Relaxed structures from a DFT study of B on C's site at the 90° Shockley partial in C (Fd-3m)

They can include metastable forms and reference structures, such as a clean host or a free molecule. Learned potentials proposed many of the starting structures, and made any amorphous part.

The defect in the dipole's cell (BC575, charge +1), relaxed in r2SCAN:
576
Lattice="12.3639 -12.4029 0.0097 13.8274 12.4029 -0.0127 0 0 10.0687" pbc="T T T"
C 12.918 -10.569 0.011
C 14.332 -10.037 0.014
C 9.903 -8.527 0.008
C 14.274 -8.493 0.011
C 11.357 -7.995 0.009
C 15.699 -7.961 0.009
C 6.916 -6.462 0.01
C 11.336 -6.443 0.009
C 15.688 -6.434 0.009
C 12.796 -5.927 0.01
C 17.13 -5.928 0.003
C 12.816 -4.383 0.011
C 17.15 -4.408 0.012
C 14.284 -3.875 0.011
C 18.596 -3.923 0.021
C 5.401 -3.847 0.002
C 9.897 -3.844 0.006
C 18.64 -2.392 0.042
C 9.959 -2.29 0.01
C 14.347 -2.336 0.012
C 2.359 -1.814 0.012
C 11.479 -1.791 0.011
C 15.821 -1.835 0.011
C 15.937 -0.299 -0.001
C 2.192 -0.247 0.028
C 11.628 -0.246 0.021
C 0.702 0.264 0.009
C 4.978 0.317 0.045
C 13.115 0.26 0.011
C 13.255 1.805 0.01
C 17.678 1.758 -0.004
C 4.831 1.893 0.006
C 8.998 1.928 0.019
C 19.239 2.245 0.042
C 14.744 2.315 0.008
C 23.797 2.325 -0.004
C 10.432 2.375 0.008
C 19.258 3.823 0.019
C 10.487 3.899 0.005
C 14.816 3.861 0.005
C 11.934 4.393 0.003
C 16.3 4.369 0.006
C 20.75 4.351 0.004
C 7.639 5.946 -0.002
C 11.957 5.924 0.001
C 16.318 5.924 0.002
C 9.082 6.43 0.01
C 13.401 6.439 -0.001
C 17.788 6.446 0.003
C 9.08 7.937 0.022
C 13.384 7.98 -0.005
C 17.767 8.011 -0.003
C 10.504 8.456 -0.007
C 14.821 8.505 -0.005
C 14.756 10.052 -0.007
C 20.078 -1.937 0.109
C 8.776 0.446 0.175
C 20.383 -0.458 0.419
C 7.273 0.457 0.843
C 21.89 -0.447 1.082
C 6.945 1.944 1.139
C 7.662 -3.814 1.234
C 7.673 -2.233 1.204
C 24.728 0.244 1.234
C 8.327 2.474 1.249
C 5.481 4.459 1.231
C 12.591 10.031 1.244
C 14.001 10.566 1.248
C 13.849 12.135 1.244
C 10.741 -10.589 1.261
C 12.169 -10.053 1.267
C 12.103 -8.506 1.267
C 16.423 -8.469 1.261
C 9.143 -8.028 1.267
C 13.541 -7.983 1.268
C 9.126 -6.451 1.264
C 13.523 -6.441 1.268
C 17.842 -6.439 1.256
C 19.285 -5.957 1.265
C 6.178 -5.937 1.269
C 10.6 -5.928 1.268
C 14.97 -5.926 1.268
C 19.293 -4.456 1.277
C 10.616 -4.367 1.268
C 14.991 -4.392 1.269
C 6.169 -4.346 1.258
C 20.724 -3.973 1.309
C 12.102 -3.862 1.27
C 16.443 -3.894 1.269
C 20.722 -2.477 1.343
C 16.502 -2.358 1.273
C 3.128 -2.32 1.272
C 12.169 -2.316 1.273
C 17.951 -1.879 1.28
C 22.117 -1.946 1.251
C 4.589 -1.76 1.281
C 13.661 -1.809 1.272
C 9.264 -1.741 1.251
C 13.788 -0.266 1.268
C 18.076 -0.322 1.261
C 4.434 -0.199 1.341
C 9.516 -0.191 1.314
C 15.28 0.244 1.264
C 2.888 0.293 1.3
C 10.974 0.281 1.287
C 19.894 1.701 1.333
C 11.103 1.83 1.272
C 15.443 1.788 1.265
C 2.709 1.855 1.266
C 21.528 2.218 1.264
C 12.567 2.328 1.269
C 16.969 2.287 1.269
C 4.098 2.404 1.258
C 17.027 3.843 1.266
C 21.488 3.818 1.258
C 12.637 3.87 1.264
C 8.347 3.959 1.258
C 18.524 4.346 1.276
C 9.786 4.422 1.262
C 14.103 4.38 1.263
C 9.802 5.931 1.266
C 14.126 5.925 1.259
C 18.531 5.928 1.264
C 11.239 6.436 1.26
C 15.586 6.443 1.259
C 11.227 7.962 1.256
C 15.566 7.995 1.256
C 12.65 8.49 1.252
C 17.02 8.529 1.256
C 19.536 0.156 1.473
C 7.37 -0.159 2.318
C 22.499 0.198 2.425
C 6.204 2.47 2.435
C 12.921 -10.569 2.526
C 14.333 -10.035 2.531
C 9.903 -8.528 2.523
C 14.274 -8.494 2.527
C 11.357 -7.996 2.525
C 15.699 -7.968 2.525
C 6.917 -6.463 2.526
C 11.337 -6.443 2.525
C 15.686 -6.442 2.525
C 8.39 -5.924 2.52
C 12.797 -5.927 2.527
C 17.123 -5.939 2.52
C 12.819 -4.382 2.528
C 17.138 -4.428 2.527
C 8.395 -4.34 2.511
C 18.577 -3.963 2.529
C 14.285 -3.874 2.528
C 5.432 -3.817 2.522
C 9.891 -3.837 2.527
C 18.596 -2.478 2.542
C 22.828 -2.409 2.516
C 9.944 -2.279 2.533
C 14.354 -2.332 2.529
C 5.389 -2.219 2.514
C 2.351 -1.816 2.524
C 11.472 -1.787 2.537
C 15.818 -1.833 2.527
C 7.021 -1.698 2.451
C 15.941 -0.284 2.52
C 24.038 -0.295 2.469
C 2.186 -0.246 2.533
C 17.399 0.191 2.497
C 0.706 0.264 2.514
C 13.117 0.261 2.54
C 17.656 1.743 2.546
C 13.257 1.806 2.529
C 22.336 1.761 2.492
C 4.806 1.942 2.525
C 8.966 1.877 2.518
C 14.746 2.314 2.526
C 23.794 2.32 2.503
C 10.417 2.351 2.526
C 19.26 3.818 2.55
C 10.479 3.887 2.522
C 14.818 3.861 2.522
C 6.201 3.966 2.472
C 20.753 4.349 2.522
C 11.931 4.386 2.521
C 16.303 4.369 2.523
C 7.632 4.453 2.509
C 11.955 5.92 2.518
C 16.32 5.928 2.518
C 7.639 5.953 2.519
C 9.084 6.432 2.527
C 13.4 6.437 2.516
C 17.795 6.454 2.519
C 9.082 7.937 2.539
C 13.383 7.979 2.512
C 17.777 8.029 2.513
C 10.503 8.464 2.517
C 14.819 8.504 2.512
C 14.753 10.05 2.508
C 11.852 10.544 2.498
C 19.978 -1.95 2.638
C 11.622 -0.245 2.552
C 8.823 0.317 2.555
C 19.247 2.236 2.581
C 5.027 0.446 2.696
C 19.651 -0.462 2.932
C 6.519 0.453 3.376
C 18.149 -0.447 3.628
C 21.957 -0.32 3.713
C 24.734 0.245 3.742
C 6.848 1.932 3.671
C 10.738 -10.59 3.775
C 12.168 -10.054 3.783
C 12.102 -8.507 3.784
C 16.421 -8.464 3.788
C 9.156 -8.009 3.783
C 13.54 -7.984 3.786
C 9.135 -6.443 3.78
C 13.522 -6.442 3.786
C 17.844 -6.438 3.776
C 19.286 -5.95 3.787
C 6.177 -5.938 3.784
C 10.605 -5.923 3.783
C 14.968 -5.928 3.785
C 10.621 -4.366 3.784
C 14.99 -4.397 3.787
C 19.294 -4.447 3.796
C 6.169 -4.349 3.778
C 20.73 -3.964 3.81
C 12.106 -3.861 3.786
C 16.437 -3.903 3.786
C 7.657 -3.815 3.769
C 20.723 -2.459 3.838
C 16.493 -2.378 3.788
C 3.119 -2.329 3.778
C 12.177 -2.316 3.789
C 7.666 -2.23 3.752
C 17.927 -1.93 3.775
C 22.097 -1.899 3.763
C 4.557 -1.761 3.777
C 13.668 -1.807 3.788
C 9.226 -1.741 3.811
C 13.805 -0.262 3.793
C 4.285 -0.192 3.838
C 15.291 0.245 3.783
C 2.838 0.287 3.803
C 10.927 0.288 3.823
C 20.129 1.727 3.845
C 11.095 1.83 3.791
C 15.444 1.79 3.787
C 2.704 1.859 3.784
C 12.566 2.326 3.786
C 16.961 2.291 3.785
C 21.583 2.293 3.782
C 4.098 2.419 3.785
C 8.291 2.393 3.759
C 17.025 3.846 3.783
C 21.523 3.85 3.776
C 8.329 3.922 3.767
C 12.637 3.869 3.781
C 9.777 4.403 3.777
C 14.104 4.378 3.78
C 18.522 4.355 3.79
C 5.483 4.455 3.752
C 9.797 5.92 3.78
C 14.126 5.923 3.776
C 18.53 5.931 3.779
C 11.238 6.428 3.774
C 15.585 6.441 3.776
C 11.228 7.954 3.769
C 15.564 7.993 3.771
C 12.651 8.489 3.767
C 17.016 8.524 3.771
C 12.595 10.033 3.76
C 14.006 10.567 3.763
C 13.857 12.137 3.753
C 9.371 -0.195 3.86
C 20.512 0.173 3.954
C 6.427 -0.178 4.83
C 12.918 -10.569 5.046
C 14.332 -10.037 5.049
C 9.907 -8.523 5.043
C 14.274 -8.493 5.046
C 11.359 -7.993 5.044
C 15.699 -7.96 5.043
C 6.919 -6.461 5.044
C 11.338 -6.44 5.043
C 15.688 -6.434 5.043
C 8.393 -5.926 5.036
C 12.798 -5.925 5.045
C 17.13 -5.928 5.038
C 12.82 -4.38 5.045
C 17.15 -4.408 5.044
C 8.4 -4.349 5.027
C 14.288 -3.872 5.045
C 5.401 -3.847 5.037
C 9.897 -3.843 5.041
C 22.835 -2.428 5.017
C 5.341 -2.291 5.027
C 9.96 -2.289 5.045
C 14.36 -2.328 5.046
C 2.359 -1.813 5.047
C 11.481 -1.79 5.046
C 15.835 -1.83 5.042
C 6.796 -1.724 4.962
C 16.005 -0.288 5.016
C 24.09 -0.29 5
C 17.556 0.2 4.984
C 22.647 0.189 4.958
C 0.703 0.265 5.044
C 13.123 0.26 5.047
C 17.701 1.746 5.018
C 13.258 1.805 5.046
C 22.367 1.762 5.03
C 4.831 1.893 5.04
C 14.748 2.313 5.043
C 23.804 2.329 5.032
C 6.206 2.45 4.968
C 10.432 2.375 5.043
C 19.266 3.823 5.042
C 10.487 3.899 5.039
C 14.819 3.859 5.041
C 6.197 3.956 5.001
C 7.631 4.443 5.024
C 11.935 4.393 5.038
C 16.303 4.366 5.04
C 20.755 4.355 5.035
C 7.639 5.946 5.031
C 11.957 5.923 5.035
C 16.319 5.924 5.036
C 9.084 6.428 5.038
C 13.402 6.439 5.033
C 17.788 6.446 5.036
C 9.083 7.931 5.045
C 13.385 7.98 5.029
C 17.767 8.011 5.031
C 10.507 8.455 5.021
C 14.822 8.506 5.029
C 14.756 10.052 5.027
C 11.86 10.539 5.012
C 18.597 -3.924 5.054
C 18.64 -2.395 5.061
C 20.084 -1.942 5.129
C 2.192 -0.246 5.064
C 11.633 -0.246 5.058
C 4.978 0.317 5.079
C 8.998 1.928 5.053
C 19.26 2.246 5.056
C 8.776 0.446 5.21
C 20.416 -0.456 5.372
C 7.272 0.457 5.877
C 21.909 -0.46 6.088
C 7.673 -2.233 6.238
C 6.945 1.944 6.173
C 10.742 -10.589 6.298
C 12.17 -10.052 6.303
C 12.103 -8.506 6.302
C 16.423 -8.469 6.296
C 9.144 -8.026 6.301
C 13.542 -7.982 6.303
C 9.127 -6.45 6.298
C 13.524 -6.439 6.303
C 17.843 -6.437 6.291
C 19.284 -5.954 6.301
C 6.178 -5.937 6.302
C 10.601 -5.927 6.302
C 14.972 -5.923 6.302
C 19.295 -4.452 6.31
C 10.618 -4.366 6.302
C 14.996 -4.388 6.303
C 6.169 -4.346 6.293
C 20.735 -3.989 6.326
C 12.104 -3.861 6.304
C 16.451 -3.888 6.304
C 7.662 -3.813 6.268
C 3.128 -2.32 6.307
C 12.173 -2.315 6.307
C 16.518 -2.349 6.303
C 22.129 -1.957 6.27
C 17.974 -1.865 6.311
C 4.588 -1.76 6.316
C 13.668 -1.807 6.304
C 9.265 -1.74 6.285
C 13.805 -0.266 6.304
C 18.139 -0.314 6.287
C 9.517 -0.191 6.348
C 15.319 0.246 6.288
C 24.734 0.243 6.272
C 2.888 0.293 6.336
C 10.975 0.281 6.321
C 19.913 1.719 6.34
C 11.103 1.83 6.306
C 15.458 1.787 6.299
C 2.709 1.856 6.301
C 21.53 2.224 6.292
C 12.569 2.328 6.303
C 16.984 2.281 6.297
C 4.098 2.404 6.293
C 8.327 2.474 6.284
C 17.033 3.84 6.297
C 21.492 3.822 6.29
C 12.638 3.87 6.298
C 8.347 3.959 6.293
C 18.528 4.345 6.305
C 9.786 4.422 6.296
C 14.104 4.379 6.297
C 5.481 4.46 6.266
C 9.802 5.931 6.298
C 14.126 5.924 6.294
C 18.532 5.927 6.297
C 11.239 6.436 6.293
C 15.586 6.442 6.293
C 11.228 7.96 6.288
C 15.566 7.995 6.29
C 12.651 8.489 6.286
C 17.02 8.529 6.29
C 12.592 10.03 6.277
C 14.002 10.566 6.283
C 13.851 12.136 6.283
C 20.741 -2.51 6.35
C 4.434 -0.199 6.376
C 19.609 0.192 6.413
C 7.37 -0.159 7.351
C 8.394 -4.34 7.545
C 22.832 -2.417 7.545
C 5.389 -2.219 7.548
C 7.021 -1.698 7.485
C 24.036 -0.302 7.507
C 22.475 0.19 7.454
C 22.32 1.755 7.528
C 23.788 2.316 7.539
C 6.204 2.47 7.469
C 6.201 3.966 7.507
C 7.632 4.454 7.543
C 13.383 7.978 7.546
C 17.778 8.028 7.548
C 14.819 8.504 7.546
C 14.752 10.05 7.543
C 11.853 10.541 7.532
C 12.921 -10.569 7.562
C 14.333 -10.034 7.566
C 9.899 -8.531 7.558
C 14.275 -8.493 7.562
C 11.356 -7.998 7.56
C 15.7 -7.966 7.559
C 6.917 -6.463 7.56
C 11.336 -6.444 7.56
C 15.688 -6.439 7.559
C 8.39 -5.924 7.554
C 12.797 -5.927 7.561
C 17.127 -5.933 7.554
C 12.819 -4.382 7.561
C 17.145 -4.418 7.561
C 14.288 -3.874 7.562
C 18.584 -3.942 7.569
C 5.432 -3.817 7.556
C 9.891 -3.837 7.561
C 18.624 -2.436 7.571
C 9.943 -2.279 7.567
C 14.354 -2.334 7.562
C 20.05 -1.994 7.625
C 2.351 -1.816 7.56
C 11.474 -1.787 7.569
C 15.83 -1.832 7.562
C 15.946 -0.296 7.564
C 2.186 -0.246 7.569
C 11.623 -0.245 7.584
C 17.486 0.218 7.557
C 0.706 0.264 7.551
C 8.823 0.317 7.589
C 13.122 0.261 7.569
C 13.26 1.806 7.561
C 17.679 1.759 7.583
C 4.806 1.942 7.559
C 8.966 1.877 7.552
C 19.247 2.243 7.606
C 14.751 2.313 7.558
C 10.417 2.352 7.56
C 19.261 3.82 7.581
C 10.479 3.888 7.556
C 14.82 3.86 7.555
C 20.752 4.349 7.556
C 11.931 4.386 7.555
C 16.305 4.368 7.555
C 11.954 5.92 7.552
C 16.321 5.928 7.551
C 7.639 5.953 7.554
C 9.085 6.431 7.562
C 13.4 6.437 7.551
C 17.796 6.452 7.553
C 9.084 7.933 7.571
C 10.505 8.459 7.55
C 5.027 0.446 7.73
B 19.968 -0.481 7.762
C 6.519 0.453 8.41
C 21.945 -0.364 8.74
C 6.848 1.932 8.705
C 10.732 -10.593 8.81
C 12.165 -10.055 8.817
C 12.1 -8.508 8.819
C 16.422 -8.463 8.822
C 9.151 -8.014 8.818
C 13.54 -7.984 8.82
C 9.132 -6.446 8.814
C 13.522 -6.442 8.82
C 17.845 -6.437 8.81
C 6.177 -5.939 8.819
C 10.603 -5.925 8.817
C 14.969 -5.928 8.819
C 19.286 -5.948 8.821
C 10.619 -4.367 8.818
C 14.988 -4.396 8.821
C 19.295 -4.443 8.832
C 6.168 -4.35 8.813
C 12.105 -3.862 8.82
C 16.442 -3.9 8.821
C 7.657 -3.815 8.803
C 16.483 -2.38 8.826
C 3.119 -2.329 8.813
C 12.174 -2.318 8.822
C 7.665 -2.23 8.786
C 17.951 -1.893 8.83
C 22.102 -1.914 8.803
C 4.557 -1.761 8.811
C 13.668 -1.808 8.821
C 9.226 -1.741 8.845
C 17.941 -0.425 8.803
C 13.795 -0.265 8.823
C 15.288 0.246 8.817
C 24.724 0.243 8.777
C 2.838 0.287 8.838
C 11.094 1.83 8.824
C 15.443 1.792 8.819
C 2.705 1.859 8.818
C 12.566 2.326 8.818
C 16.961 2.298 8.821
C 21.566 2.283 8.821
C 4.098 2.419 8.819
C 8.291 2.393 8.793
C 17.024 3.849 8.818
C 21.514 3.845 8.812
C 8.329 3.922 8.802
C 12.637 3.869 8.815
C 9.777 4.404 8.813
C 14.104 4.378 8.813
C 18.521 4.354 8.825
C 5.484 4.456 8.786
C 9.796 5.922 8.817
C 14.126 5.923 8.81
C 18.529 5.93 8.815
C 11.237 6.429 8.81
C 15.585 6.44 8.81
C 11.227 7.954 8.806
C 15.564 7.992 8.805
C 12.65 8.488 8.803
C 17.016 8.524 8.805
C 12.592 10.031 8.796
C 14.004 10.566 8.799
C 13.854 12.135 8.789
C 20.734 -3.97 8.853
C 20.73 -2.474 8.874
C 4.285 -0.192 8.873
C 9.37 -0.195 8.894
C 10.925 0.288 8.855
C 20.086 1.735 8.896
C 20.346 0.21 9.074
C 6.427 -0.178 9.864
C 6.796 -1.724 9.996
C 24.074 -0.296 10.031
C 22.603 0.188 9.994
C 6.206 2.45 10.002
C 6.197 3.956 10.035
C 11.855 10.539 10.05
C 8.391 -5.928 10.071
C 8.399 -4.35 10.062
C 22.829 -2.428 10.062
C 5.341 -2.291 10.061
C 17.502 0.215 10.051
C 22.352 1.757 10.062
C 7.631 4.443 10.058
